Relaxed structures from a DFT study of N at the coincidence interface of Ir(111) with two sheets of graphene

They can include metastable forms and reference structures, such as a clean host or a free molecule. Learned potentials proposed many of the starting structures, and made any amorphous part.

A slab (C64Ir78N), relaxed in r2SCAN+rVV10 with the first 45 atoms held:
143
Lattice="9.4881 2.3477 0 -6.7772 7.0431 0 0 0 30.78" pbc="T T F"
C 3.389 1.554 9.831
C 5.76 2.142 9.831
C 3.05 2.923 9.815
C 1.695 3.314 9.831
C 5.421 3.511 9.815
C 4.066 3.901 9.806
C 6.437 4.489 9.831
C 1.356 4.683 9.834
C 3.727 5.27 9.815
C 2.372 5.661 9.831
C 6.098 5.858 9.834
C 4.743 6.248 9.831
C -2.033 8.207 9.834
C 1.017 0.967 9.86
C 0.678 2.336 9.852
C -0.678 2.728 9.856
C 8.132 2.728 9.86
C -1.017 4.097 9.853
C 7.792 4.097 9.852
C -2.373 4.488 9.854
C 0 5.075 9.854
C -2.712 5.858 9.853
C -4.067 6.249 9.856
C -0.339 6.445 9.853
C -1.695 6.837 9.854
C 2.033 7.031 9.852
C 0.677 7.423 9.856
C -4.405 7.619 9.852
C 4.404 7.618 9.852
C 3.049 8.009 9.86
C 0.338 8.793 9.852
C 2.71 9.379 9.871
Ir -1.356 2.334 13.305
Ir 1.353 2.339 13.306
Ir 4.063 2.337 13.309
Ir 6.775 2.333 13.306
Ir -2.71 4.682 13.305
Ir 0 4.686 13.305
Ir 2.712 4.686 13.309
Ir 5.422 4.681 13.309
Ir -4.069 7.033 13.305
Ir -1.358 7.031 13.305
Ir 1.357 7.033 13.305
Ir 4.069 7.032 13.306
Ir 2.71 9.379 13.304
C -0.342 1.284 6.485
C 2.03 1.871 6.481
C 0.675 2.263 6.483
C 4.402 2.458 6.477
C 3.047 2.849 6.477
C -2.037 3.045 6.482
C 6.774 3.045 6.481
C 5.419 3.436 6.477
C 0.336 3.632 6.482
C -1.02 4.023 6.484
C 7.79 4.023 6.483
C 2.708 4.219 6.477
C 1.352 4.61 6.48
C -3.731 4.806 6.482
C 5.08 4.806 6.477
C 3.724 5.197 6.477
C -1.359 5.393 6.484
C -2.714 5.784 6.484
C 6.096 5.784 6.48
C 1.013 5.98 6.482
C -0.342 6.371 6.484
C -5.425 6.567 6.484
C 3.385 6.567 6.48
C 2.03 6.958 6.482
C -3.053 7.154 6.482
C -4.409 7.545 6.483
C 4.402 7.545 6.482
C -0.681 7.741 6.482
C -2.037 8.132 6.481
C 1.691 8.328 6.484
C 0.336 8.719 6.483
C 2.708 9.306 6.485
Ir 0.001 1.554 15.473
Ir 2.71 1.554 15.474
Ir 5.421 1.555 15.476
Ir -1.355 3.901 15.473
Ir 1.358 3.904 15.478
Ir 4.066 3.904 15.479
Ir 6.777 3.903 15.478
Ir -5.422 6.248 15.479
Ir -2.711 6.248 15.475
Ir 5.422 6.249 15.479
Ir 0.002 6.252 15.475
Ir 2.714 6.251 15.479
Ir 1.357 8.598 15.475
Ir 1.355 0.773 17.676
Ir -2.707 3.119 17.678
Ir 0 3.119 17.674
Ir 2.708 3.117 17.678
Ir 5.421 3.119 17.678
Ir 8.134 3.121 17.675
Ir -4.065 5.468 17.678
Ir -1.355 5.468 17.675
Ir 1.355 5.469 17.678
Ir 4.066 5.468 17.683
Ir -2.711 7.815 17.676
Ir 0 7.816 17.676
Ir 2.71 7.82 17.679
Ir -1.36 2.34 19.9
Ir 1.363 2.341 19.9
Ir 4.072 2.337 19.903
Ir 6.778 2.336 19.901
Ir -2.711 4.688 19.903
Ir 0.001 4.685 19.901
Ir 2.712 4.687 19.908
Ir 5.422 4.683 19.908
Ir -4.064 7.032 19.901
Ir -1.354 7.032 19.906
Ir 1.355 7.029 19.903
Ir 4.07 7.032 19.909
Ir 2.713 9.373 19.9
Ir 0.002 1.555 22.061
Ir 2.701 1.558 22.111
Ir 5.43 1.555 22.102
Ir -1.351 3.892 22.111
Ir 1.35 3.886 22.116
Ir 4.073 3.9 22.097
Ir 6.797 3.905 22.115
Ir -0.001 6.245 22.103
Ir 2.708 6.247 22.096
Ir -5.431 6.265 22.116
Ir -2.713 6.255 22.102
Ir 5.423 6.256 22.097
Ir 1.365 8.606 22.111
Ir 1.419 0.748 24.347
Ir -2.758 3.147 24.263
Ir 5.428 3.114 24.279
Ir 8.081 3.08 24.346
Ir -0.005 3.187 24.346
Ir 2.759 3.151 24.264
Ir -4.061 5.474 24.279
Ir -1.358 5.47 24.277
Ir 1.351 5.469 24.278
Ir 4.067 5.468 24.27
Ir -2.705 7.819 24.277
Ir 0.003 7.811 24.277
Ir 2.714 7.761 24.263
N 0.002 1.555 25.402

A slab (C64Ir78N), relaxed in r2SCAN+rVV10 with the first 45 atoms held:
143
Lattice="9.4881 2.3477 0 -6.7772 7.0431 0 0 0 30.78" pbc="T T F"
C 3.389 1.554 9.831
C 5.76 2.142 9.831
C 3.05 2.923 9.815
C 1.695 3.314 9.831
C 5.421 3.511 9.815
C 4.066 3.901 9.806
C 6.437 4.489 9.831
C 1.356 4.683 9.834
C 3.727 5.27 9.815
C 2.372 5.661 9.831
C 6.098 5.858 9.834
C 4.743 6.248 9.831
C -2.033 8.207 9.834
C 1.017 0.967 9.86
C 0.678 2.336 9.852
C -0.678 2.728 9.856
C 8.132 2.728 9.86
C -1.017 4.097 9.853
C 7.792 4.097 9.852
C -2.373 4.488 9.854
C 0 5.075 9.854
C -2.712 5.858 9.853
C -4.067 6.249 9.856
C -0.339 6.445 9.853
C -1.695 6.837 9.854
C 2.033 7.031 9.852
C 0.677 7.423 9.856
C -4.405 7.619 9.852
C 4.404 7.618 9.852
C 3.049 8.009 9.86
C 0.338 8.793 9.852
C 2.71 9.379 9.871
Ir -1.356 2.334 13.305
Ir 1.353 2.339 13.306
Ir 4.063 2.337 13.309
Ir 6.775 2.333 13.306
Ir -2.71 4.682 13.305
Ir 0 4.686 13.305
Ir 2.712 4.686 13.309
Ir 5.422 4.681 13.309
Ir -4.069 7.033 13.305
Ir -1.358 7.031 13.305
Ir 1.357 7.033 13.305
Ir 4.069 7.032 13.306
Ir 2.71 9.379 13.304
C -0.414 1.341 6.481
C 1.958 1.928 6.478
C 0.603 2.319 6.48
C 4.33 2.515 6.474
C 2.975 2.906 6.474
C -2.108 3.102 6.479
C 6.702 3.102 6.477
C 5.347 3.493 6.474
C 0.264 3.688 6.479
C -1.091 4.08 6.48
C 7.719 4.08 6.479
C 2.636 4.276 6.474
C 1.28 4.667 6.477
C -3.802 4.862 6.479
C 5.008 4.862 6.474
C 3.653 5.253 6.474
C -1.43 5.449 6.48
C -2.786 5.84 6.48
C 6.025 5.84 6.477
C 0.942 6.036 6.479
C -0.414 6.427 6.48
C -5.497 6.623 6.481
C 3.314 6.623 6.478
C 1.958 7.014 6.479
C -3.125 7.21 6.479
C -4.48 7.601 6.48
C 4.33 7.601 6.48
C -0.753 7.797 6.479
C -2.108 8.188 6.477
C 1.619 8.384 6.481
C 0.264 8.775 6.479
C 2.636 9.362 6.482
Ir 0.002 1.553 15.481
Ir 2.71 1.552 15.477
Ir 5.422 1.553 15.475
Ir -1.355 3.901 15.473
Ir 1.356 3.902 15.474
Ir 4.066 3.903 15.476
Ir 6.779 3.902 15.475
Ir -2.713 6.249 15.479
Ir -5.421 6.25 15.477
Ir 0 6.251 15.473
Ir 2.712 6.253 15.481
Ir 5.421 6.251 15.475
Ir 1.358 8.599 15.476
Ir 1.359 0.777 17.68
Ir -2.71 3.12 17.673
Ir 0 3.123 17.679
Ir 2.711 3.121 17.673
Ir 5.422 3.12 17.676
Ir 8.131 3.124 17.681
Ir -4.064 5.462 17.679
Ir -1.354 5.466 17.677
Ir 1.353 5.467 17.678
Ir 4.063 5.465 17.68
Ir -2.706 7.815 17.68
Ir 0 7.815 17.673
Ir 2.706 7.816 17.68
Ir -1.354 2.335 19.91
Ir 1.354 2.337 19.91
Ir 4.067 2.336 19.901
Ir 6.779 2.337 19.901
Ir -2.709 4.686 19.91
Ir 0.001 4.684 19.902
Ir 2.713 4.686 19.91
Ir 5.423 4.686 19.902
Ir -4.074 7.039 19.891
Ir -1.356 7.033 19.91
Ir 1.358 7.03 19.911
Ir 4.078 7.037 19.891
Ir 2.711 9.369 19.891
Ir 5.42 1.55 22.102
Ir 0.005 1.564 22.11
Ir 2.708 1.554 22.102
Ir -1.348 3.906 22.101
Ir 1.351 3.907 22.101
Ir 4.065 3.908 22.103
Ir 6.784 3.902 22.101
Ir -2.704 6.243 22.109
Ir 0 6.243 22.1
Ir 2.703 6.249 22.109
Ir -5.421 6.25 22.097
Ir 5.424 6.254 22.102
Ir 1.359 8.595 22.102
Ir 1.351 0.783 24.267
Ir -2.764 3.087 24.266
Ir 2.769 3.089 24.266
Ir 5.424 3.121 24.274
Ir 8.151 3.132 24.269
Ir -4.053 5.469 24.266
Ir 4.05 5.477 24.27
Ir -2.708 7.796 24.27
Ir 2.706 7.805 24.267
Ir 0.001 7.881 24.266
Ir 0.013 3.067 24.388
Ir -1.405 5.485 24.387
Ir 1.398 5.505 24.389
N 0.004 4.685 25.471

A slab (C64Ir78N), relaxed in r2SCAN+rVV10 with the first 45 atoms held:
143
Lattice="9.4881 2.3477 0 -6.7772 7.0431 0 0 0 30.78" pbc="T T F"
C 3.389 1.554 9.831
C 5.76 2.142 9.831
C 3.05 2.923 9.815
C 1.695 3.314 9.831
C 5.421 3.511 9.815
C 4.066 3.901 9.806
C 6.437 4.489 9.831
C 1.356 4.683 9.834
C 3.727 5.27 9.815
C 2.372 5.661 9.831
C 6.098 5.858 9.834
C 4.743 6.248 9.831
C -2.033 8.207 9.834
C 1.017 0.967 9.86
C 0.678 2.336 9.852
C -0.678 2.728 9.856
C 8.132 2.728 9.86
C -1.017 4.097 9.853
C 7.792 4.097 9.852
C -2.373 4.488 9.854
C 0 5.075 9.854
C -2.712 5.858 9.853
C -4.067 6.249 9.856
C -0.339 6.445 9.853
C -1.695 6.837 9.854
C 2.033 7.031 9.852
C 0.677 7.423 9.856
C -4.405 7.619 9.852
C 4.404 7.618 9.852
C 3.049 8.009 9.86
C 0.338 8.793 9.852
C 2.71 9.379 9.871
Ir -1.356 2.334 13.305
Ir 1.353 2.339 13.306
Ir 4.063 2.337 13.309
Ir 6.775 2.333 13.306
Ir -2.71 4.682 13.305
Ir 0 4.686 13.305
Ir 2.712 4.686 13.309
Ir 5.422 4.681 13.309
Ir -4.069 7.033 13.305
Ir -1.358 7.031 13.305
Ir 1.357 7.033 13.305
Ir 4.069 7.032 13.306
Ir 2.71 9.379 13.304
N 4.966 3.023 4.828
C 4.407 2.488 6.041
C 5.523 3.561 6.04
C 3.069 2.93 6.376
C 6.859 3.12 6.379
C 2.756 4.291 6.407
C 5.133 4.915 6.374
C 3.785 5.28 6.406
C -0.632 7.813 6.412
C -1.981 8.178 6.378
C 0.396 8.802 6.412
C -1.638 1.748 6.522
C 2.078 1.954 6.52
C -1.98 3.125 6.531
C -3.342 3.52 6.518
C 0.389 3.708 6.548
C 1.406 4.685 6.502
C -5.03 5.275 6.545
C -1.306 5.47 6.548
C 1.068 6.058 6.506
C -0.29 6.448 6.505
C 3.442 6.645 6.501
C -6.725 7.037 6.549
C 2.084 7.035 6.506
C -2.994 7.225 6.52
C -4.356 7.62 6.531
C 1.746 8.408 6.506
C -0.284 1.36 6.573
C 0.725 2.343 6.572
C -0.97 4.097 6.556
C -3.679 4.887 6.569
C -2.657 5.858 6.571
C -5.367 6.648 6.555
Ir 0 1.554 15.477
Ir 2.71 1.554 15.477
Ir 5.422 1.554 15.476
Ir -1.355 3.902 15.475
Ir 1.355 3.902 15.476
Ir 4.067 3.902 15.478
Ir 6.778 3.902 15.477
Ir -2.711 6.25 15.475
Ir -5.422 6.25 15.477
Ir 0 6.251 15.475
Ir 2.711 6.251 15.477
Ir 5.422 6.25 15.476
Ir 1.356 8.598 15.477
Ir 1.355 0.773 17.678
Ir -2.711 3.121 17.677
Ir 0 3.121 17.678
Ir 2.711 3.121 17.678
Ir 5.422 3.121 17.678
Ir 8.133 3.121 17.678
Ir -4.066 5.469 17.678
Ir -1.355 5.469 17.677
Ir 1.355 5.469 17.677
Ir 4.066 5.469 17.678
Ir -2.711 7.816 17.677
Ir 0 7.816 17.678
Ir 2.711 7.816 17.678
Ir -1.354 2.336 19.904
Ir 1.357 2.337 19.904
Ir 4.068 2.336 19.904
Ir 6.779 2.336 19.904
Ir -2.709 4.684 19.903
Ir 0.001 4.684 19.903
Ir 2.712 4.684 19.904
Ir 5.423 4.684 19.904
Ir -4.065 7.032 19.904
Ir -1.354 7.032 19.903
Ir 1.357 7.032 19.904
Ir 4.068 7.032 19.904
Ir 2.712 9.38 19.904
Ir 0.001 1.555 22.107
Ir 2.712 1.555 22.107
Ir 5.423 1.555 22.107
Ir -1.354 3.903 22.107
Ir 1.356 3.903 22.107
Ir 4.067 3.903 22.107
Ir 6.778 3.903 22.107
Ir -5.421 6.25 22.107
Ir -2.71 6.25 22.107
Ir 0.001 6.25 22.107
Ir 2.712 6.25 22.107
Ir 5.423 6.25 22.107
Ir 1.356 8.598 22.107
Ir 1.357 0.774 24.275
Ir -2.709 3.121 24.275
Ir 0.002 3.121 24.275
Ir 2.713 3.122 24.275
Ir 5.424 3.121 24.275
Ir 8.135 3.121 24.275
Ir -4.064 5.469 24.275
Ir -1.353 5.469 24.275
Ir 1.357 5.469 24.275
Ir 4.068 5.469 24.275
Ir -2.709 7.817 24.275
Ir 0.002 7.817 24.275
Ir 2.713 7.817 24.275

A slab (C64Ir78), relaxed in r2SCAN+rVV10 with the first 45 atoms held:
142
Lattice="9.4881 2.3477 0 -6.7772 7.0431 0 0 0 30.78" pbc="T T F"
C 3.389 1.554 9.831
C 5.76 2.142 9.831
C 3.05 2.923 9.815
C 1.695 3.314 9.831
C 5.421 3.511 9.815
C 4.066 3.901 9.806
C 6.437 4.489 9.831
C 1.356 4.683 9.834
C 3.727 5.27 9.815
C 2.372 5.661 9.831
C 6.098 5.858 9.834
C 4.743 6.248 9.831
C -2.033 8.207 9.834
C 1.017 0.967 9.86
C 0.678 2.336 9.852
C -0.678 2.728 9.856
C 8.132 2.728 9.86
C -1.017 4.097 9.853
C 7.792 4.097 9.852
C -2.373 4.488 9.854
C 0 5.075 9.854
C -2.712 5.858 9.853
C -4.067 6.249 9.856
C -0.339 6.445 9.853
C -1.695 6.837 9.854
C 2.033 7.031 9.852
C 0.677 7.423 9.856
C -4.405 7.619 9.852
C 4.404 7.618 9.852
C 3.049 8.009 9.86
C 0.338 8.793 9.852
C 2.71 9.379 9.871
Ir -1.356 2.334 13.305
Ir 1.353 2.339 13.306
Ir 4.063 2.337 13.309
Ir 6.775 2.333 13.306
Ir -2.71 4.682 13.305
Ir 0 4.686 13.305
Ir 2.712 4.686 13.309
Ir 5.422 4.681 13.309
Ir -4.069 7.033 13.305
Ir -1.358 7.031 13.305
Ir 1.357 7.033 13.305
Ir 4.069 7.032 13.306
Ir 2.71 9.379 13.304
C -0.322 1.285 6.483
C 2.051 1.872 6.48
C 0.695 2.263 6.482
C 4.423 2.459 6.476
C 3.067 2.85 6.476
C -2.016 3.046 6.481
C 6.795 3.046 6.479
C 5.439 3.437 6.476
C 0.356 3.633 6.481
C -0.999 4.024 6.482
C 7.811 4.024 6.482
C 2.728 4.22 6.476
C 1.373 4.611 6.479
C -3.71 4.807 6.481
C 5.1 4.807 6.476
C 3.745 5.198 6.476
C -1.338 5.394 6.482
C -2.693 5.785 6.482
C 6.117 5.785 6.479
C 1.034 5.981 6.481
C -0.321 6.372 6.482
C -5.404 6.567 6.483
C 3.406 6.567 6.479
C 2.051 6.959 6.481
C -3.032 7.154 6.481
C -4.388 7.545 6.482
C 4.423 7.545 6.481
C -0.66 7.741 6.481
C -2.016 8.133 6.479
C 1.712 8.328 6.483
C 0.356 8.719 6.481
C 2.728 9.306 6.484
Ir 0 1.554 15.477
Ir 2.71 1.554 15.477
Ir 5.422 1.554 15.476
Ir -1.355 3.902 15.476
Ir 1.355 3.902 15.476
Ir 4.066 3.902 15.478
Ir 6.778 3.902 15.477
Ir -2.711 6.25 15.475
Ir -5.422 6.251 15.477
Ir 0 6.251 15.475
Ir 2.711 6.251 15.477
Ir 5.422 6.25 15.476
Ir 1.356 8.598 15.477
Ir 1.355 0.773 17.678
Ir -2.711 3.121 17.677
Ir -0.001 3.121 17.678
Ir 2.711 3.121 17.678
Ir 5.422 3.121 17.678
Ir 8.133 3.121 17.678
Ir -4.067 5.469 17.678
Ir -1.356 5.469 17.677
Ir 1.355 5.469 17.677
Ir 4.066 5.469 17.678
Ir -2.711 7.816 17.677
Ir 0 7.816 17.678
Ir 2.711 7.816 17.678
Ir -1.354 2.336 19.904
Ir 1.357 2.337 19.904
Ir 4.067 2.337 19.904
Ir 6.779 2.337 19.904
Ir -2.709 4.684 19.903
Ir 0.001 4.684 19.903
Ir 2.712 4.684 19.904
Ir 5.423 4.684 19.904
Ir -4.065 7.032 19.904
Ir -1.354 7.032 19.903
Ir 1.357 7.032 19.904
Ir 4.068 7.032 19.904
Ir 2.712 9.38 19.904
Ir 0.001 1.555 22.108
Ir 2.712 1.555 22.107
Ir 5.423 1.555 22.107
Ir -1.355 3.903 22.107
Ir 1.356 3.903 22.107
Ir 4.067 3.903 22.107
Ir 6.778 3.903 22.107
Ir -5.421 6.25 22.107
Ir -2.71 6.25 22.107
Ir 0.001 6.25 22.107
Ir 2.712 6.25 22.107
Ir 5.423 6.251 22.107
Ir 1.356 8.598 22.107
Ir 1.357 0.774 24.275
Ir -2.709 3.121 24.275
Ir 0.002 3.122 24.275
Ir 2.713 3.122 24.275
Ir 5.423 3.122 24.275
Ir 8.134 3.122 24.275
Ir -4.065 5.469 24.275
Ir -1.354 5.469 24.275
Ir 1.357 5.469 24.275
Ir 4.068 5.469 24.275
Ir -2.709 7.817 24.275
Ir 0.002 7.817 24.275
Ir 2.713 7.817 24.275

A slab (C64Ir78N, net moment 1 μB), relaxed in r2SCAN+rVV10 with the first 45 atoms held:
143
Lattice="9.4881 2.3477 0 -6.7772 7.0431 0 0 0 30.78" pbc="T T F"
C 3.389 1.554 9.831
C 5.76 2.142 9.831
C 3.05 2.923 9.815
C 1.695 3.314 9.831
C 5.421 3.511 9.815
C 4.066 3.901 9.806
C 6.437 4.489 9.831
C 1.356 4.683 9.834
C 3.727 5.27 9.815
C 2.372 5.661 9.831
C 6.098 5.858 9.834
C 4.743 6.248 9.831
C -2.033 8.207 9.834
C 1.017 0.967 9.86
C 0.678 2.336 9.852
C -0.678 2.728 9.856
C 8.132 2.728 9.86
C -1.017 4.097 9.853
C 7.792 4.097 9.852
C -2.373 4.488 9.854
C 0 5.075 9.854
C -2.712 5.858 9.853
C -4.067 6.249 9.856
C -0.339 6.445 9.853
C -1.695 6.837 9.854
C 2.033 7.031 9.852
C 0.677 7.423 9.856
C -4.405 7.619 9.852
C 4.404 7.618 9.852
C 3.049 8.009 9.86
C 0.338 8.793 9.852
C 2.71 9.379 9.871
Ir -1.356 2.334 13.305
Ir 1.353 2.339 13.306
Ir 4.063 2.337 13.309
Ir 6.775 2.333 13.306
Ir -2.71 4.682 13.305
Ir 0 4.686 13.305
Ir 2.712 4.686 13.309
Ir 5.422 4.681 13.309
Ir -4.069 7.033 13.305
Ir -1.358 7.031 13.305
Ir 1.357 7.033 13.305
Ir 4.069 7.032 13.306
Ir 2.71 9.379 13.304
N 4.919 2.988 4.835
C 4.371 2.463 6.091
C 5.465 3.515 6.089
C 3.016 2.896 6.378
C 6.82 3.082 6.382
C 2.709 4.254 6.412
C 5.084 4.886 6.378
C 3.74 5.246 6.411
C -0.681 7.776 6.416
C -2.025 8.135 6.381
C 0.35 8.768 6.417
C 2.031 1.917 6.506
C -2.025 3.09 6.514
C 0.343 3.673 6.54
C -1.017 4.06 6.545
C 7.805 4.062 6.507
C 1.356 4.651 6.502
C -1.352 5.434 6.541
C 6.101 5.833 6.505
C 1.022 6.022 6.505
C -0.336 6.409 6.504
C -5.412 6.613 6.545
C 3.395 6.612 6.502
C 2.038 6.999 6.506
C -3.042 7.189 6.506
C -4.404 7.583 6.514
C 4.411 7.587 6.54
C 1.703 8.371 6.505
C 2.716 9.348 6.543
C -0.331 1.324 6.562
C 0.679 2.307 6.561
C -3.725 4.851 6.56
C -2.704 5.822 6.561
Ir 0 1.554 15.477
Ir 2.71 1.554 15.477
Ir 5.422 1.554 15.476
Ir -1.355 3.902 15.476
Ir 1.355 3.902 15.476
Ir 4.067 3.902 15.478
Ir 6.778 3.902 15.477
Ir -2.711 6.25 15.475
Ir -5.422 6.25 15.477
Ir 0 6.251 15.476
Ir 2.711 6.251 15.477
Ir 5.422 6.25 15.476
Ir 1.356 8.598 15.477
Ir 1.355 0.773 17.679
Ir -2.711 3.121 17.678
Ir 0 3.121 17.678
Ir 2.711 3.121 17.678
Ir 5.422 3.121 17.678
Ir 8.133 3.121 17.679
Ir -4.066 5.469 17.678
Ir -1.356 5.469 17.677
Ir 1.355 5.469 17.678
Ir 4.066 5.469 17.678
Ir -2.711 7.816 17.678
Ir 0 7.816 17.678
Ir 2.711 7.816 17.679
Ir -1.354 2.337 19.904
Ir 1.357 2.337 19.904
Ir 4.068 2.336 19.904
Ir 6.779 2.336 19.904
Ir -2.709 4.684 19.904
Ir 0.001 4.684 19.904
Ir 2.712 4.684 19.904
Ir 5.423 4.684 19.904
Ir -4.065 7.032 19.904
Ir -1.354 7.032 19.904
Ir 1.357 7.032 19.904
Ir 4.068 7.032 19.904
Ir 2.712 9.38 19.905
Ir 0.001 1.555 22.108
Ir 2.712 1.555 22.107
Ir 5.423 1.555 22.107
Ir -1.354 3.903 22.107
Ir 1.356 3.903 22.107
Ir 4.067 3.903 22.107
Ir 6.778 3.903 22.107
Ir -5.421 6.25 22.108
Ir -2.71 6.25 22.107
Ir 0.001 6.25 22.107
Ir 2.712 6.25 22.107
Ir 5.423 6.25 22.107
Ir 1.356 8.598 22.108
Ir 1.357 0.774 24.275
Ir -2.709 3.121 24.275
Ir 0.002 3.121 24.275
Ir 2.713 3.121 24.275
Ir 5.424 3.121 24.275
Ir 8.134 3.121 24.275
Ir -4.065 5.469 24.275
Ir -1.354 5.469 24.275
Ir 1.357 5.469 24.275
Ir 4.068 5.469 24.275
Ir -2.709 7.817 24.275
Ir 0.002 7.817 24.275
Ir 2.713 7.817 24.275
